Relaxed structures: Cu3Au(111) on C-ended MoC(0001) (tungsten carbide structure)

The metal film is strained to fit the substrate, and the learned potential PET-MAD placed it. DFT then relaxed the substrate's upper half and the film's two nearest planes, with the rest of the film rigid.

The interface (16 Au, 39 C, 48 Cu and 39 Mo atoms), relaxed in r2SCAN+rVV10:
142
Lattice="-10.1709 2.5166 0 2.906 -10.0666 0 0 0 26.0548" pbc="T T F"
Mo -4.359 -7.55 5.5
Mo -1.453 -7.55 5.5
Mo 1.453 -7.55 5.5
Mo -5.812 -5.033 5.5
Mo -2.906 -5.033 5.5
Mo 0 -5.033 5.5
Mo -7.265 -2.516 5.5
Mo -4.359 -2.516 5.5
Mo -1.453 -2.516 5.5
Mo -8.718 0 5.5
Mo -5.812 0 5.5
Mo -2.906 0 5.5
Mo 0 0 5.5
C -2.906 -8.389 6.826
C 0 -8.389 6.826
C -7.265 -5.872 6.826
C -4.359 -5.872 6.826
C -1.453 -5.872 6.826
C 1.453 -5.872 6.826
C -5.812 -3.356 6.826
C -2.906 -3.356 6.826
C 0 -3.356 6.826
C -7.265 -0.839 6.826
C -4.359 -0.839 6.826
C -1.453 -0.839 6.826
C -8.718 1.678 6.826
Mo -4.359 -7.55 8.279
Mo -1.453 -7.55 8.279
Mo 1.453 -7.55 8.279
Mo -5.812 -5.033 8.279
Mo -2.906 -5.033 8.279
Mo 0 -5.033 8.279
Mo -7.265 -2.517 8.279
Mo -4.359 -2.517 8.279
Mo -1.453 -2.517 8.279
Mo -8.718 0 8.279
Mo -5.812 0 8.279
Mo -2.906 0 8.279
Mo 0 0 8.279
C -2.898 -8.397 9.636
C -7.268 -5.863 9.639
C -4.357 -5.873 9.632
C -1.459 -5.88 9.64
C 1.442 -5.875 9.636
C -5.813 -3.356 9.632
C -2.906 -3.353 9.633
C -0.002 -3.347 9.632
C -7.271 -0.845 9.633
C -4.35 -0.84 9.64
C -1.45 -0.827 9.635
C -8.709 1.675 9.632
C 0 -8.388 9.658
Mo -4.337 -7.576 11.104
Mo -1.454 -7.567 11.138
Mo 1.438 -7.541 11.137
Mo -5.806 -5.038 11.144
Mo -2.904 -5.026 11.146
Mo -0.008 -5.006 11.102
Mo -7.298 -2.524 11.104
Mo -4.364 -2.519 11.145
Mo -1.442 -2.483 11.102
Mo -8.719 0 11.12
Mo -5.833 -0.02 11.104
Mo -2.89 0.009 11.137
Mo -10.143 2.509 11.1
C -7.253 -5.923 12.279
C -4.355 -5.936 12.29
C -1.414 -5.837 12.283
C -5.868 -3.328 12.288
C -2.848 -3.318 12.292
C -4.405 -0.822 12.278
C -2.92 -8.459 12.373
C -0.002 -8.392 12.385
C 1.396 -5.83 12.372
C -0.028 -3.318 12.352
C -7.286 -0.882 12.352
C -1.384 -0.809 12.377
C -8.674 1.681 12.352
Cu 0.929 -9.545 13.81
Cu -1.48 -8.644 13.802
Cu -4.219 -7.938 13.769
Cu 0.5 -6.992 13.798
Cu -0.134 -4.647 13.821
Cu -7.683 -2.452 13.771
Cu -1.213 -2.206 13.764
Cu -6.102 -0.3 13.83
Cu -9.796 2.423 13.81
Au -8.732 0 14.006
Cu -4.762 -5.572 14.114
Cu -3.001 -3.847 14.116
Cu -5.376 -3.19 14.122
Au -2.171 -6.221 14.186
Au -7.237 -5.096 14.19
Au -3.728 -1.287 14.188
Au -0.017 -8.391 16.065
Au -5.16 -7.16 16.11
Cu 1.095 -3.999 16.097
Au -1.422 -3.396 16.11
Au -6.547 -2.04 16.113
Cu 0.322 -1.485 16.096
Cu -7.283 0.441 16.101
Cu 2.483 -9.071 16.185
Cu -2.598 -7.781 16.154
Cu 1.802 -6.461 16.156
Cu -0.683 -5.888 16.184
Cu -3.313 -5.274 16.243
Cu -5.842 -4.586 16.246
Cu -3.978 -2.741 16.247
Cu -2.164 -0.867 16.156
Cu -4.758 -0.154 16.183
Cu 1.436 -7.974 18.302
Cu -1.107 -7.345 18.302
Cu -3.65 -6.716 18.302
Cu -6.192 -6.087 18.302
Au 0.709 -5.457 18.302
Cu -1.833 -4.828 18.302
Au -4.376 -4.199 18.302
Cu -6.919 -3.57 18.302
Cu -0.017 -2.941 18.302
Cu -2.56 -2.312 18.302
Cu -5.103 -1.682 18.302
Cu -7.645 -1.053 18.302
Au -0.743 -0.424 18.302
Cu -3.286 0.205 18.302
Au -5.829 0.834 18.302
Cu -8.372 1.463 18.302
Cu 1.073 -9.442 20.448
Cu -1.47 -8.813 20.448
Cu -4.013 -8.184 20.448
Cu -6.555 -7.554 20.448
Cu 0.346 -6.925 20.448
Au -2.196 -6.296 20.448
Cu -4.739 -5.667 20.448
Au -7.282 -5.038 20.448
Cu -0.38 -4.409 20.448
Cu -2.923 -3.78 20.448
Cu -5.466 -3.15 20.448
Cu -8.008 -2.521 20.448
Cu -1.107 -1.892 20.448
Au -3.649 -1.263 20.448
Cu -6.192 -0.634 20.448
Au -8.735 -0.005 20.448

The substrate's slab alone (39 C and 39 Mo atoms), relaxed in r2SCAN+rVV10:
78
Lattice="-10.1709 2.5166 0 2.906 -10.0666 0 0 0 26.0548" pbc="T T F"
Mo -4.359 -7.55 5.5
Mo -1.453 -7.55 5.5
Mo 1.453 -7.55 5.5
Mo -5.812 -5.033 5.5
Mo -2.906 -5.033 5.5
Mo 0 -5.033 5.5
Mo -7.265 -2.516 5.5
Mo -4.359 -2.516 5.5
Mo -1.453 -2.516 5.5
Mo -8.718 0 5.5
Mo -5.812 0 5.5
Mo -2.906 0 5.5
Mo 0 0 5.5
C -2.906 -8.389 6.826
C 0 -8.389 6.826
C -7.265 -5.872 6.826
C -4.359 -5.872 6.826
C -1.453 -5.872 6.826
C 1.453 -5.872 6.826
C -5.812 -3.356 6.826
C -2.906 -3.356 6.826
C 0 -3.356 6.826
C -7.265 -0.839 6.826
C -4.359 -0.839 6.826
C -1.453 -0.839 6.826
C -8.718 1.678 6.826
Mo -4.359 -7.55 8.279
Mo -1.453 -7.55 8.279
Mo 1.453 -7.55 8.279
Mo -5.812 -5.033 8.279
Mo -2.906 -5.033 8.279
Mo 0 -5.033 8.279
Mo -7.265 -2.517 8.279
Mo -4.359 -2.517 8.279
Mo -1.453 -2.517 8.279
Mo -8.718 0 8.279
Mo -5.812 0 8.279
Mo -2.906 0 8.279
Mo 0 0 8.279
C -2.905 -8.389 9.636
C 0.001 -8.389 9.636
C -7.264 -5.872 9.636
C -4.358 -5.872 9.636
C -1.452 -5.872 9.636
C 1.453 -5.872 9.636
C -5.811 -3.356 9.636
C -2.905 -3.356 9.636
C 0 -3.355 9.636
C -7.264 -0.839 9.636
C -4.358 -0.839 9.636
C -1.452 -0.839 9.636
C -8.717 1.678 9.636
Mo -4.358 -7.55 11.149
Mo -1.452 -7.55 11.149
Mo 1.454 -7.55 11.149
Mo -5.811 -5.033 11.149
Mo -2.905 -5.033 11.149
Mo 0.001 -5.033 11.149
Mo -7.264 -2.516 11.149
Mo -4.358 -2.516 11.149
Mo -1.452 -2.516 11.149
Mo -8.717 0 11.149
Mo -5.811 0 11.149
Mo -2.905 0 11.149
Mo 0.001 0 11.149
C -2.905 -8.388 12.23
C 0.001 -8.388 12.23
C -7.264 -5.872 12.23
C -4.358 -5.872 12.23
C -1.452 -5.872 12.23
C 1.454 -5.872 12.23
C -5.811 -3.355 12.23
C -2.905 -3.355 12.23
C 0.001 -3.355 12.23
C -7.264 -0.838 12.23
C -4.358 -0.838 12.23
C -1.452 -0.838 12.23
C -8.717 1.678 12.23

The strained film alone (16 Au and 48 Cu atoms), relaxed in r2SCAN+rVV10:
64
Lattice="-10.1709 2.5166 0 2.906 -10.0666 0 0 0 26.0548" pbc="T T F"
Au -2.55 -6.439 14.523
Au -7.635 -5.181 14.523
Au -4.003 -1.406 14.523
Au -9.088 -0.148 14.523
Cu 0.005 -7.022 14.615
Cu -5.081 -5.763 14.615
Cu -0.699 -4.585 14.615
Cu -3.322 -3.936 14.615
Cu -5.784 -3.327 14.615
Cu -8.407 -2.677 14.615
Cu -1.448 -1.988 14.615
Cu -6.534 -0.73 14.615
Cu -2.152 0.448 14.615
Cu -4.775 1.098 14.615
Cu -7.237 1.707 14.615
Cu -9.86 2.356 14.615
Cu 2.176 -9.157 16.715
Au -0.369 -8.536 16.72
Cu -2.91 -7.899 16.715
Au -5.455 -7.277 16.72
Cu 1.453 -6.654 16.715
Cu -1.103 -6.021 16.715
Cu -3.633 -5.396 16.715
Cu -6.188 -4.763 16.715
Cu 0.723 -4.124 16.715
Au -1.822 -3.502 16.72
Cu -4.363 -2.866 16.715
Au -6.907 -2.244 16.72
Cu 0 -1.621 16.715
Cu -2.555 -0.988 16.715
Cu -5.086 -0.362 16.715
Cu -7.641 0.27 16.715
Cu 1.086 -8.115 18.846
Cu -1.457 -7.485 18.846
Cu -3.999 -6.856 18.846
Cu -6.542 -6.227 18.846
Au 0.359 -5.598 18.846
Cu -2.183 -4.969 18.846
Au -4.726 -4.34 18.846
Cu -7.269 -3.71 18.846
Cu -0.367 -3.081 18.846
Cu -2.91 -2.452 18.846
Cu -5.453 -1.823 18.846
Cu -7.995 -1.194 18.846
Au -1.094 -0.565 18.846
Cu -3.636 0.065 18.846
Au -6.179 0.694 18.846
Cu -8.722 1.323 18.846
Cu -0.004 -7.066 20.991
Au -2.546 -6.437 20.991
Cu -5.089 -5.808 20.991
Au -7.632 -5.178 20.991
Cu -0.73 -4.549 20.991
Cu -3.273 -3.92 20.991
Cu -5.816 -3.291 20.991
Cu -8.358 -2.662 20.991
Cu -1.457 -2.033 20.991
Au -3.999 -1.404 20.991
Cu -6.542 -0.774 20.991
Au -9.085 -0.145 20.991
Cu -2.183 0.484 20.991
Cu -4.726 1.113 20.991
Cu -7.269 1.742 20.991
Cu -9.811 2.371 20.991
